Relaxed structures: P42/mnm TaO2(100) on I41/amd YSi2(001)

8 cells of TaO2(100) on 7 of YSi2(001), with [001] along [1-10]; the film is strained by −1.1% and −2.1% in the plane and +1.9% along its normal. The learned potential PET-MAD placed the film on the substrate, for up to three pairs of terminations. DFT then relaxed up to 6 Å on each side of the interface, with the rest of the substrate held and the rest of the film rigid, and the same atoms of each slab alone.

The interface (80 O, 56 Si, 40 Ta and 28 Y atoms), relaxed in r2SCAN+rVV10:
204
Lattice="3.9527 3.9527 0 -15.8109 11.8582 0 0 0 40.32" pbc="T T F"
Si -1.973 3.947 7.112
Si 1.979 3.947 7.112
Si -9.879 7.9 7.112
Si -5.926 7.9 7.112
Si -1.973 7.899 7.112
Si -13.832 11.852 7.112
Si -9.879 11.852 7.112
Y 0.005 1.973 8.208
Y -7.901 5.926 8.208
Y -3.948 5.926 8.208
Y 0.005 5.926 8.208
Y -11.854 9.879 8.208
Y -7.901 9.879 8.208
Y -11.854 13.832 8.208
Si -1.973 3.949 9.4
Si 1.98 3.949 9.4
Si -9.879 7.902 9.4
Si -5.926 7.902 9.4
Si -1.973 7.902 9.4
Si -13.831 11.854 9.4
Si -9.879 11.854 9.4
Si -1.973 1.973 10.649
Si -5.926 5.926 10.649
Si -1.973 5.926 10.649
Si -9.878 9.879 10.649
Si -5.926 9.879 10.649
Si -13.831 13.831 10.649
Si -9.878 13.831 10.649
Y -3.953 3.951 11.84
Y 0 3.951 11.84
Y 3.953 3.951 11.84
Y -7.906 7.904 11.84
Y -3.953 7.904 11.84
Y -11.858 11.857 11.84
Y -7.906 11.857 11.84
Si -1.976 1.976 12.958
Si 1.976 1.976 12.958
Si -5.929 5.929 12.958
Si -1.976 5.929 12.958
Si -9.882 9.882 12.958
Si -5.929 9.882 12.958
Si -9.882 13.835 12.958
Si 0 1.976 14.21
Si -7.905 5.929 14.21
Si -3.953 5.929 14.21
Si 0 5.929 14.21
Si -11.858 9.882 14.21
Si -7.905 9.882 14.21
Si -11.858 13.835 14.21
Y 1.986 3.941 15.319
Y -1.952 3.985 15.328
Y -9.898 11.835 15.31
Y -9.885 7.893 15.396
Y -5.932 7.913 15.367
Y -1.976 7.938 15.36
Y -13.814 11.832 15.361
Si 0.002 1.965 16.534
Si 0.068 5.975 16.534
Si -11.857 9.724 16.594
Si -7.968 10.023 16.635
Si -11.853 13.8 16.557
Si -3.971 6.182 16.683
Si -3.925 9.708 16.703
Si 0.055 3.962 17.684
Si -3.95 4.063 17.675
Si -7.927 7.915 17.67
Si -11.841 11.771 17.66
Si -11.867 15.799 17.77
Si -7.925 11.868 18.174
Si -3.899 7.954 18.411
Y 1.928 1.995 18.925
Y -1.844 5.862 18.901
Y -5.995 9.936 18.913
Y -9.919 13.861 19
Y -1.889 1.92 19.076
Y -9.997 9.997 19.256
Y -5.824 5.89 19.468
Si -7.923 7.946 19.949
Si -3.765 3.82 19.973
Si -11.948 11.969 20.038
Si 0.027 3.948 20.123
Si -11.766 15.694 20.123
Si -7.883 11.837 20.577
Si -4.365 8.441 20.761
O -8.813 8.817 21.188
O -6.728 10.699 21.224
O -10.031 13.996 21.287
O -1.812 1.835 21.398
O -5.368 5.416 21.546
O -3.376 7.355 21.563
O -12.255 12.267 21.693
O 0.019 3.953 21.809
Ta 0.128 1.871 21.959
Ta 2.096 3.85 21.97
Ta -3.359 5.335 22.05
Ta -8.724 6.799 22.037
Ta -1.34 7.361 22.048
Ta -6.773 8.741 22.038
Ta -12.145 10.215 22.02
Ta -10.205 12.162 22.033
O -0.067 0.094 23.089
O 1.843 2.125 23.146
O -3.541 3.579 23.181
O -1.607 5.604 23.183
O -7.047 7.077 23.223
O -10.505 10.512 23.224
O -8.5 12.476 23.218
O -5.078 9.04 23.286
O -9.718 7.747 23.6
O -7.735 9.744 23.572
O -0.793 2.735 23.746
O -4.242 6.243 23.73
O -2.269 8.228 23.722
O -13.153 11.155 23.703
O -11.137 13.171 23.704
O 1.244 4.769 23.751
Ta -0.604 4.58 24.529
Ta -12.965 12.982 24.527
Ta -2.579 2.607 24.596
Ta -6.039 6.069 24.596
Ta -4.067 8.046 24.606
Ta -9.479 9.51 24.578
Ta -7.528 11.492 24.589
Ta -10.995 14.972 24.555
O -2.33 4.371 25.648
O -0.391 6.311 25.648
O -14.706 12.759 25.63
O -12.74 14.727 25.629
O -7.77 5.836 25.685
O -5.807 7.795 25.69
O -11.238 9.291 25.67
O -9.272 11.258 25.675
O 0.327 3.651 26.128
O -5.116 5.141 26.142
O -8.561 8.583 26.099
O -6.571 10.548 26.089
O -12.034 12.056 26.118
O -10.054 14.03 26.133
O -1.669 1.694 26.18
O -3.146 7.122 26.161
Ta 0.148 1.854 27.103
Ta 2.124 3.83 27.103
Ta -3.311 5.313 27.103
Ta -8.746 6.795 27.103
Ta -1.334 7.289 27.103
Ta -6.769 8.771 27.103
Ta -12.204 10.254 27.103
Ta -10.228 12.23 27.103
O -0.048 0.068 28.151
O 1.928 2.044 28.151
O -3.507 3.527 28.151
O -1.53 5.503 28.151
O -6.965 6.985 28.151
O -4.989 8.962 28.151
O -10.424 10.444 28.151
O -8.447 12.42 28.151
O -0.758 2.761 28.643
O 1.218 4.737 28.643
O -4.217 6.22 28.643
O -9.652 7.702 28.643
O -2.24 8.196 28.643
O -7.676 9.678 28.643
O -13.111 11.16 28.643
O -11.134 13.137 28.643
Ta -2.579 2.61 29.608
Ta -0.602 4.587 29.608
Ta -6.037 6.069 29.608
Ta -4.061 8.045 29.608
Ta -9.496 9.527 29.608
Ta -7.519 11.504 29.608
Ta -12.955 12.986 29.608
Ta -10.978 14.963 29.608
O -2.437 4.439 30.634
O -7.871 5.921 30.634
O -0.46 6.415 30.634
O -5.895 7.898 30.634
O -11.33 9.38 30.634
O -9.354 11.356 30.634
O -14.789 12.839 30.634
O -12.812 14.815 30.634
O -1.798 1.828 31.329
O 0.178 3.805 31.329
O -5.257 5.287 31.329
O -3.281 7.263 31.329
O -8.716 8.746 31.329
O -6.739 10.722 31.329
O -12.174 12.204 31.329
O -10.198 14.18 31.329
Ta 0.113 1.897 32.025
Ta 2.09 3.873 32.025
Ta -3.345 5.355 32.025
Ta -8.78 6.837 32.025
Ta -1.369 7.332 32.025
Ta -6.804 8.814 32.025
Ta -12.239 10.296 32.025
Ta -10.263 12.272 32.025
O -0.575 0.607 33.298
O 1.401 2.583 33.298
O -4.034 4.066 33.298
O -2.057 6.042 33.298
O -7.492 7.524 33.298
O -5.516 9.501 33.298
O -10.951 10.983 33.298
O -8.975 12.959 33.298

The strained slab of P42/mnm TaO2(100) alone (80 O and 40 Ta atoms), relaxed in r2SCAN+rVV10:
120
Lattice="3.9527 3.9527 0 -15.8109 11.8582 0 0 0 25.6" pbc="T T F"
O 1.113 2.797 6.525
O -2.342 6.259 6.526
O -5.741 9.819 6.538
O -11.258 11.207 6.531
O -1.355 1.298 6.91
O -4.808 4.76 6.91
O -8.247 8.211 6.91
O -9.762 13.638 6.908
Ta -6.647 8.756 7.84
Ta 0.196 1.857 7.934
Ta 2.163 3.663 7.89
Ta -3.257 5.317 7.935
Ta -1.291 7.125 7.889
Ta -12.165 10.251 7.934
Ta -10.192 12.053 7.895
Ta -8.716 6.696 8.001
O -3.338 3.399 8.603
O -6.783 6.864 8.603
O -15.694 11.798 8.605
O -8.274 12.276 8.575
O -1.407 5.242 8.726
O -4.844 8.697 8.704
O -10.331 10.17 8.738
O -13.765 13.638 8.726
O 1.28 4.632 9.295
O -2.17 8.087 9.3
O -7.617 9.618 9.258
O -11.073 13.026 9.295
O -0.73 2.724 9.357
O -4.185 6.18 9.357
O -9.629 7.626 9.381
O -13.089 11.119 9.355
Ta -2.597 2.479 10.33
Ta -6.056 5.936 10.327
Ta -7.552 11.384 10.335
Ta -11.001 14.829 10.33
Ta -0.491 4.573 10.371
Ta -3.949 8.033 10.366
Ta -9.379 9.51 10.361
Ta -12.848 12.97 10.371
O -2.372 4.348 11.289
O -7.833 5.892 11.334
O -0.433 6.402 11.312
O -5.842 7.817 11.282
O -11.268 9.285 11.29
O -9.347 11.337 11.304
O -14.729 12.745 11.288
O -12.791 14.799 11.311
O -1.629 1.682 11.837
O -5.085 5.142 11.838
O -6.579 10.556 11.825
O -10.028 14.034 11.836
O 0.307 3.59 11.859
O -3.149 7.048 11.856
O -8.584 8.545 11.86
O -12.048 11.989 11.858
Ta 0.172 1.801 12.838
Ta 2.148 3.777 12.838
Ta -3.287 5.259 12.838
Ta -8.722 6.742 12.838
Ta -1.311 7.236 12.838
Ta -6.746 8.718 12.838
Ta -12.181 10.2 12.838
Ta -10.204 12.177 12.838
O 1.952 1.991 13.887
O -3.483 3.473 13.887
O 3.929 3.967 13.887
O -1.506 5.45 13.887
O -6.942 6.932 13.887
O -4.965 8.908 13.887
O -10.4 10.391 13.887
O -8.424 12.367 13.887
O -0.735 2.708 14.378
O 1.242 4.684 14.378
O -4.193 6.166 14.378
O -9.628 7.648 14.378
O -2.217 8.143 14.378
O -7.652 9.625 14.378
O -13.087 11.107 14.378
O -11.11 13.083 14.378
Ta -2.555 2.557 15.343
Ta -0.579 4.533 15.343
Ta -6.014 6.016 15.343
Ta -4.037 7.992 15.343
Ta -9.472 9.474 15.343
Ta -7.496 11.451 15.343
Ta -12.931 12.933 15.343
Ta -10.955 14.909 15.343
O -2.413 4.386 16.369
O -0.436 6.362 16.369
O -5.871 7.844 16.369
O -11.306 9.327 16.369
O -3.895 9.821 16.369
O -9.33 11.303 16.369
O -14.765 12.785 16.369
O -12.789 14.762 16.369
O -1.775 1.775 17.064
O 0.202 3.751 17.064
O -5.233 5.234 17.064
O -3.257 7.21 17.064
O -8.692 8.692 17.064
O -6.716 10.668 17.064
O -12.151 12.151 17.064
O -10.174 14.127 17.064
Ta 0.137 1.843 17.76
Ta 2.113 3.82 17.76
Ta -3.322 5.302 17.76
Ta -8.757 6.784 17.76
Ta -1.345 7.278 17.76
Ta -6.78 8.761 17.76
Ta -12.215 10.243 17.76
Ta -10.239 12.219 17.76
O -0.551 0.554 19.034
O 1.425 2.53 19.034
O -4.01 4.012 19.034
O -2.034 5.989 19.034
O -7.469 7.471 19.034
O -5.492 9.447 19.034
O -10.927 10.93 19.034
O -8.951 12.906 19.034
